Relaxed structures: amorphous La52Hf26Ta22 oxide

A learned potential made each cell by melting and quenching, and DFT then relaxed it at 0 K.

A cell of the glass, with its volume free (Hf9La18O65Ta8), relaxed in r2SCAN+rVV10:
100
Lattice="11.4752 0 0 0 11.4752 0 0 0 11.4752" pbc="T T T"
O 6.996 5.195 0.19
O 3.441 11.369 0.218
O 8.511 2.144 0.271
Hf 6.15 7.246 0.376
O 1.81 9.064 0.452
O 3.496 3.587 0.605
O 0.944 5.442 0.594
O 6.56 11.303 0.568
Ta 6.895 1.66 0.922
O 7.637 8.612 1.056
O 0.861 2.71 1.42
O 4.732 8.683 1.441
O 6.047 3.276 1.684
La 0.582 7.428 1.839
Hf 3.213 10.18 1.789
Hf 2.242 4.334 1.878
La 8.397 5.174 2.149
O 6.041 6.488 2.324
O 2.757 6.146 2.51
La 6.598 10.049 2.697
O 7.4 1.086 2.821
O 9.47 3.228 2.909
O 10.03 6.787 2.869
Ta 11.279 2.991 2.953
O 1.785 10.962 3.041
O 4.481 11.159 2.951
Hf 4.357 7.372 3.059
O 2.616 8.57 3.258
O 0.583 4.629 3.383
O 3.063 3.458 3.53
O 11.331 8.917 3.62
La 5.387 3.939 4.029
O 8.077 8.501 4.021
O 0.378 1.713 4.145
La 2.959 1.156 4.278
O 5.346 8.601 4.315
O 7.482 4.882 4.358
Ta 9.777 7.995 4.458
Ta 1.458 9.619 4.581
Ta 7.371 1.182 4.741
O 4.517 6.083 4.662
O 5.496 1.712 4.81
O 9.372 0.698 5.144
La 2.09 5.877 5.052
O 7.019 10.901 5.15
La 6.747 6.915 5.35
O 0.392 10.838 5.549
O 9.449 6.505 5.569
O 2.907 10.569 5.552
O 1.459 8.082 5.776
Ta 11.055 1.128 5.979
O 10.016 8.944 6.146
O 7.747 2.331 6.203
La 5.001 10.021 6.328
O 1.585 1.59 6.485
O 10.748 2.935 6.526
La 8.948 4.373 6.498
O 0.482 5.449 6.582
O 5.839 4.16 6.719
O 3.188 4.766 6.81
O 6.818 8.661 6.948
La 8.529 10.577 7.242
La 11.171 7.379 7.594
O 10.716 0.379 7.699
La 1.355 3.626 7.671
O 6 11.398 7.809
La 1.854 11.04 7.894
Ta 4.707 4.897 7.985
O 7.734 6.113 7.962
O 4.906 6.785 8.147
La 6.631 2.161 8.324
O 3.69 9.553 8.474
Hf 6.851 7.75 8.7
O 8.666 3.419 8.837
O 8.206 0.624 9.001
O 3.388 0.912 8.972
O 0.844 9.068 9.041
O 10.133 5.787 9.06
O 8.447 9.07 9.063
O 3.764 3.884 9.326
O 6.209 4.479 9.38
O 1.257 6.167 9.381
La 3.179 7.716 9.78
O 0.385 3.418 9.903
Hf 8.255 5.102 9.857
La 9.976 1.434 9.96
La 5.127 10.957 9.998
O 0.805 0.245 10.161
O 5.613 8.512 10.221
Ta 11.431 5.175 10.423
O 7.796 7.105 10.458
La 2.498 1.827 10.788
O 5.752 2.116 10.805
Hf 0.367 9.859 10.758
Hf 8.914 8.856 11.025
O 9.948 10.581 11.063
Hf 5.241 4.17 11.205
O 4.537 6.153 11.182
O 10.714 8.056 11.329
O 9.727 4.933 11.395

A cell of the glass, with its volume free (Hf9La19O64Ta7), relaxed in r2SCAN+rVV10:
99
Lattice="11.3132 0 0 0 11.3132 0 0 0 11.3132" pbc="T T T"
La 2.23 2.423 0.247
O 8.393 6.568 0.343
La 3.786 9.164 0.294
O 5.419 4.282 0.462
O 1.501 8.72 0.611
O 6.916 9.124 0.577
O 7.763 0.52 0.686
La 10.37 4.169 0.898
La 6.06 6.395 1.356
O 0.695 6.31 1.546
O 9.383 8.949 1.735
Ta 6.252 11.034 1.659
O 1.288 3.872 1.761
O 0.218 11.005 1.88
O 8.566 2.996 1.978
O 4.194 7.545 1.961
La 9.447 0.606 2.364
O 4.698 10.28 2.399
O 2.714 1.405 2.455
O 6.119 1.526 2.565
La 0.347 8.603 2.714
O 6.349 4.786 3.05
Ta 1.64 5.155 3.132
O 7.463 10.521 3.161
Ta 1.323 0.526 3.296
O 7.026 7.242 3.526
O 11.154 1.69 3.644
Hf 7.348 3.142 3.557
Hf 8.479 8.616 3.586
O 1.945 10.008 3.568
O 1.828 6.965 3.852
O 3.139 4.395 3.99
O 10.037 7.56 4.096
La 4.394 1.155 4.218
O 0.214 4.785 4.201
La 3.756 8.392 4.176
O 9.78 10.365 4.359
O 8.399 1.647 4.588
O 8.438 4.471 4.67
Hf 6.821 5.737 4.886
O 1.957 0.842 5.107
O 4.403 10.406 5.111
Hf 7.995 11.096 5.336
O 5.945 3.736 5.358
O 7.621 9.07 5.392
La 10.279 3.22 5.627
O 4.926 6.173 5.576
La 0.199 6.766 5.849
Hf 3.932 4.335 5.894
O 6.223 0.407 6.004
O 1.422 8.875 6.138
O 4.061 2.308 6.287
O 1.957 3.746 6.456
La 11.19 10.417 6.48
O 7.49 6.603 6.789
O 4.036 8.611 6.788
Hf 2.118 1.778 6.933
Ta 4.874 10.407 6.965
O 0.043 1.529 7.093
O 10.162 8.194 7.095
O 8.788 10.679 7.161
O 10.762 5.048 7.346
O 2.179 6.675 7.268
Hf 8.27 8.523 7.267
O 8.76 3.171 7.501
O 3.133 11.267 7.454
La 6.411 2.517 7.586
O 6.319 9.295 7.714
La 5.305 6.995 7.913
O 4.207 4.715 7.961
Hf 2.306 8.635 7.971
O 5.453 0.404 8.356
La 1.606 4.89 8.52
O 0.875 9.921 8.619
La 8.877 5.3 8.759
O 2.258 1.962 8.951
La 9.899 1.838 9.092
O 6.567 4.355 9.177
O 3.892 9.6 9.196
O 7.689 1.452 9.341
O 8.074 8.085 9.326
Hf 3.734 0.554 9.459
O 2.083 7.333 9.723
La 7.075 10.606 9.705
O 4.679 2.431 9.962
Ta 4.707 4.527 10.025
O 4.98 6.443 10.196
O 11.274 5.441 10.305
O 9.075 3.652 10.401
O 2.847 4.503 10.506
O 9.285 10.22 10.503
O 10.61 8.037 10.721
La 0.304 10.491 10.773
O 2.552 0.047 11.009
Ta 0.8 7.011 11.055
O 11.242 1.997 11.159
O 5.282 11.247 11.229
La 7.042 2.656 11.26
Ta 8.687 8.398 11.263

A cell of the glass, with its volume free (Hf9La18O65Ta8), relaxed in r2SCAN+rVV10:
100
Lattice="11.4067 0 0 0 11.4067 0 0 0 11.4067" pbc="T T T"
O 8.534 5.463 0.141
La 6.631 7.142 0.177
O 11.224 8.644 0.238
O 2.746 10.091 0.242
O 3.287 1.341 0.274
O 11.011 0.191 0.405
Ta 1.727 0.296 0.516
O 0.867 2.333 0.701
Ta 10.338 1.999 0.845
La 9.196 10.121 0.839
O 11.086 6.103 1.09
La 4.946 2.826 1.163
O 2.037 7.3 1.231
O 5.536 8.965 1.258
La 1.352 4.477 1.514
O 8.941 1.116 1.773
O 10.103 3.625 1.929
O 8.488 7.581 1.866
O 5.18 0.201 1.976
Hf 9.32 5.632 2.011
Hf 3.943 7.507 1.998
Hf 0.287 7.913 2.061
O 1.422 0.046 2.411
O 5.531 6.355 2.401
O 3.25 3.498 2.751
O 10.442 9.463 2.818
O 6.171 2.542 3.045
Hf 5.741 10.078 3.04
O 7.839 4.884 3.145
O 7.781 9.872 3.287
O 10.331 6.872 3.449
O 3.008 6.331 3.471
O 1.47 8.867 3.459
La 8.312 2.613 3.557
O 4.281 8.786 3.555
Ta 9.008 8.379 3.678
O 0.96 4.319 3.902
Ta 1.018 10.721 4.143
Hf 6.33 5.747 4.189
Ta 2.776 4.531 4.362
La 4.506 1.617 4.518
O 7.651 7.268 4.542
O 11.079 0.522 4.659
O 4.812 4.479 4.653
O 5.757 11.006 4.816
O 2.556 0.046 4.935
La 2.905 7.951 5.251
O 9.617 8.785 5.456
O 2.723 3.058 5.569
O 9.744 4.001 5.565
O 7.9 1.83 5.697
La 0.383 2.558 5.871
O 7.228 4.757 5.897
O 0.994 9.624 5.889
La 7.829 10.868 5.893
O 2.539 5.707 6.089
O 5.262 6.864 6.068
La 8.979 6.409 6.44
O 4.899 1.884 6.731
O 0.164 6.947 6.82
Ta 8.565 3.276 6.891
La 5.063 4.412 6.974
O 7.127 8.601 7.113
Hf 10.953 8.96 7.17
O 3.882 8.82 7.436
La 2.559 10.927 7.433
O 1.166 1.269 7.609
O 9.879 2.161 7.591
O 9.565 10.415 7.602
Ta 1.44 5.828 7.769
Ta 5.502 7.86 7.752
O 1.059 4.052 7.929
O 6.9 11.216 8.04
O 6.955 2.996 8.072
O 8.882 4.795 8.211
O 9.456 7.941 8.285
Hf 5.736 1.352 8.466
O 0.829 9.499 8.6
O 3.107 6.275 8.655
O 5.775 6.218 8.777
Hf 8.007 9.497 8.935
O 4.36 3.548 9.024
O 4.036 0.424 9.057
La 10.607 0.517 9.101
La 2.364 2.477 9.475
O 0.707 6.463 9.457
O 6.004 8.914 9.454
O 1.374 0.435 10.047
Hf 4.248 5.312 10.15
O 8.705 10.944 10.148
La 7.675 3.674 10.163
La 10.04 6.831 10.303
La 2.034 8.195 10.382
O 6.145 1.687 10.517
O 9.728 2.472 10.587
O 8.355 8.428 10.657
La 4.984 10.873 11.125
O 2.877 4.293 11.155
O 5.831 4.698 11.248
O 4.182 7.046 11.284

A cell of the glass, with its volume free (Hf9La18O65Ta8), relaxed in r2SCAN+rVV10:
100
Lattice="11.3208 0 0 0 11.3208 0 0 0 11.3208" pbc="T T T"
O 7.474 8.996 0.113
O 5.442 7.572 0.328
La 9.854 0.983 0.415
Ta 5.486 9.469 0.478
O 4.711 4.962 0.634
O 3.906 2.453 0.889
La 3.226 6.954 1.042
O 3.587 9.651 0.955
O 6.116 11.255 0.966
O 0.924 7.819 1.144
O 10.88 2.808 1.178
O 8.096 5.14 1.58
La 10.035 7.606 1.574
La 1.666 1.76 1.652
O 11.035 5.281 2.016
O 8.402 1.446 2.109
O 2.491 5.293 2.635
O 5.649 9.368 2.577
O 1.735 10.765 2.776
O 10.97 0.983 2.985
La 4.407 3.699 3.033
Hf 3.659 10.227 2.983
La 9.649 3.13 3.089
O 10.155 9.661 3.056
La 7.013 0.051 3.199
O 7.781 7.43 3.163
Ta 7.426 5.466 3.273
O 5.578 6.027 3.406
O 3.579 8.15 3.404
O 4.596 0.616 3.462
O 6.763 3.617 3.528
Ta 0.838 5.656 3.514
O 2.496 2.555 3.85
O 10.907 7.059 3.814
Ta 0.132 10.757 3.925
Hf 5.874 7.973 4.1
O 0.376 4.151 4.581
O 8.75 5.095 4.578
O 7.049 9.49 4.908
La 9.258 8.235 4.961
O 1.132 9.219 4.992
O 3.604 10.123 5.023
O 1.887 6.53 5.062
Ta 2.814 8.146 5.234
O 9.33 2.432 5.282
O 0.723 0.766 5.391
O 6.424 0.752 5.449
Hf 4.385 0.69 5.616
O 4.711 2.799 5.578
O 10.027 10.543 5.591
Hf 1.728 2.688 5.684
O 7.212 7.029 5.715
O 4.667 7.502 5.695
La 7.067 3.027 5.884
Hf 10.247 1.096 6.507
La 10.301 4.739 6.503
O 10.127 7.176 6.822
O 2.956 1.573 6.865
O 2.462 4.184 6.943
O 5.604 4.92 6.928
La 7.022 10.485 7.041
O 0.138 2.672 7.07
Ta 6.213 6.676 7.219
O 2.646 8.362 7.184
La 0.453 9.567 7.321
O 4.817 10.859 7.284
O 8.413 1.153 7.496
Hf 4.257 3.412 7.621
O 8.479 3.904 7.767
O 6.144 2.352 8.147
O 5.547 8.25 8.063
O 10.923 0.148 8.187
O 7.578 6.426 8.522
O 8.702 9.015 8.545
La 2.121 6.3 8.562
Hf 3.895 9.426 8.569
O 11.033 5.445 8.701
Hf 9.784 7.06 8.848
O 2.22 10.548 8.842
Ta 8.132 2.511 8.935
La 1.384 1.475 9.043
O 4.106 4.946 9.082
O 0.135 8.147 9.153
O 3.713 2.412 9.381
O 9.807 2.544 9.846
O 3.086 8.096 9.884
O 7.945 0.334 9.998
O 5.15 10.237 10.053
Ta 8.505 9.868 10.192
O 7.118 3.226 10.433
La 5.495 1.389 10.601
O 1.562 3.044 10.807
Hf 3.376 3.963 10.763
O 2.048 5.551 10.78
O 9.351 6.557 10.764
La 6.767 5.668 10.909
La 1.298 9.503 10.929
La 11.083 4.555 11.005
O 10.071 9.811 11.146
O 0.845 0.429 11.23

A cell of the glass, with its volume free (Hf10La19O66Ta7), relaxed in r2SCAN+rVV10:
102
Lattice="11.5716 0 0 0 11.5716 0 0 0 11.5716" pbc="T T T"
O 4.328 10.716 0.002
O 7.732 4.372 0.105
O 5.054 5.251 0.257
La 3.166 7.217 0.545
La 7.375 9.518 0.497
Hf 6.734 6.175 0.582
O 11.214 11.524 0.597
O 9.713 8.958 0.732
Hf 9.72 4.248 0.786
O 11.532 3.504 1.107
O 5.63 7.825 1.137
O 10.029 6.189 1.295
O 6.573 0.095 1.399
O 3.032 0.976 1.536
La 3.689 3.651 1.521
O 7.592 2.344 1.889
O 2.67 9.062 2.044
La 11.333 9.806 2.257
La 4.359 10.687 2.34
O 7.223 5.904 2.466
O 9.441 4.072 2.772
O 0.526 7.507 2.976
Ta 7.244 0.843 3.089
O 3.238 6.34 3.13
O 6.835 9.54 3.08
O 5.34 3.649 3.17
Hf 7.362 3.969 3.199
La 11.426 2.805 3.411
O 2.301 3.607 3.384
O 0.226 0.435 3.505
O 8.771 11.429 3.509
La 10.007 6.491 3.631
La 5.787 7.482 3.621
Hf 2.193 8.202 3.819
O 5.637 0.416 4.028
O 10.082 8.97 4.079
O 7.588 2.287 4.404
Ta 2.201 5.256 4.415
O 3.208 11.419 4.472
O 0.291 4.904 4.565
O 7.951 7.674 4.622
O 4.067 8.916 4.622
O 1.111 9.672 4.615
Hf 8.284 9.723 4.594
Ta 1.372 0.072 4.922
O 7.98 4.901 4.896
La 4.137 2.435 5.005
O 1.889 6.948 5.435
O 1.687 1.86 5.526
O 10.081 2.758 5.548
O 3.239 4.651 5.787
Hf 4.777 10.51 5.767
O 5.821 6.856 5.863
O 6.699 10.111 5.892
O 9.83 6.563 6.215
Hf 7.912 3.296 6.272
Ta 7.711 6.639 6.306
O 5.895 3.002 6.355
La 11.158 8.83 6.428
O 9.299 10.274 6.448
O 0.506 11.275 6.588
O 4.418 0.661 6.68
La 11.17 4.583 6.88
La 10.029 1.022 7.056
La 3.841 7.18 7.114
O 7.717 1.319 7.308
O 7.306 5.046 7.255
O 4.558 9.537 7.556
O 7.849 7.787 7.741
O 1.526 8.637 7.739
O 9.278 3.575 7.856
Hf 5.692 1.742 7.965
La 1.923 1.29 8.109
La 7.449 10.081 8.189
O 0.614 3.139 8.263
O 3.857 2.557 8.369
O 4.885 6.202 8.745
O 1.533 5.989 8.803
O 5.783 0.107 9.172
O 11.104 0.539 9.165
O 10.846 7.958 9.224
O 6.448 3.138 9.335
La 8.122 4.998 9.337
Ta 1.198 7.73 9.352
Hf 4.42 9.942 9.613
O 2.945 11.386 9.601
La 4.252 4.38 9.659
O 3.046 8.369 9.984
O 6.236 9.237 10.049
La 0.765 4.067 10.44
O 10.244 5.249 10.495
O 1.949 2.025 10.647
O 8.564 11.323 10.567
Ta 10.231 0.617 10.789
O 8.093 7.124 10.96
O 9.571 2.36 11.105
Ta 3.331 0.882 11.246
La 7.047 1.807 11.189
Hf 10.202 7.34 11.212
O 4.672 2.204 11.309
O 0.757 7.552 11.311
O 2.543 5.004 11.539
